Relaxed structures from a DFT study of gaseous BMe3(OH2); name: aquatrimethylboron

They can include metastable forms and fragments. An ion may have rearranged or come apart. Learned potentials proposed many of the starting structures.

The neutral form of BMe3(OH2) (1 B, 3 C, 11 H and 1 O atoms, singlet), relaxed in ωB97X-D3(BJ):
16
pbc="F F F"
B -0.011 0.014 -0.148
C -1.499 0.118 0.443
H -2.197 0.262 -0.401
H -1.655 0.98 1.117
H -1.839 -0.794 0.966
C 0.378 -1.342 -0.898
H -0.132 -1.359 -1.878
H 0.051 -2.255 -0.369
H 1.458 -1.431 -1.102
C 0.659 1.368 -0.669
H 0.515 2.227 0.011
H 1.738 1.268 -0.873
H 0.18 1.651 -1.623
O 0.993 -0.228 1.477
H 0.601 -1.001 1.908
H 0.76 0.524 2.039

The cation of BMe3(OH2) (1 B, 3 C, 11 H and 1 O atoms, charge +1, doublet), relaxed in ωB97X-D3(BJ):
16
pbc="F F F"
B 0.285 -0.028 -0.027
C -1.755 0.159 0.312
H -2.092 0.29 -0.72
H -1.769 1.046 0.953
H -1.966 -0.807 0.782
C 0.329 -1.39 -0.797
H -0.225 -1.335 -1.744
H -0.043 -2.262 -0.235
H 1.386 -1.588 -1.062
C 0.626 1.411 -0.536
H 0.434 2.225 0.182
H 1.706 1.43 -0.781
H 0.091 1.647 -1.467
O 0.765 -0.216 1.443
H 1.028 -1.092 1.774
H 1.199 0.51 1.923

The anion of BMe3(OH2) (1 B, 3 C, 11 H and 1 O atoms, charge -1, doublet), relaxed in ωB97X-D3(BJ):
16
pbc="F F F"
B 0.126 -0.052 0.019
C -1.45 0.1 0.482
H -2.122 0.258 -0.386
H -1.593 0.956 1.17
H -1.822 -0.803 1.01
C 0.297 -1.349 -0.99
H -0.307 -1.236 -1.913
H -0.028 -2.297 -0.514
H 1.351 -1.488 -1.303
C 0.673 1.322 -0.685
H 0.585 2.19 -0.004
H 1.741 1.238 -0.97
H 0.107 1.566 -1.606
O 1.013 -0.284 1.258
H 0.662 -1.039 1.741
H 0.767 0.918 2.691
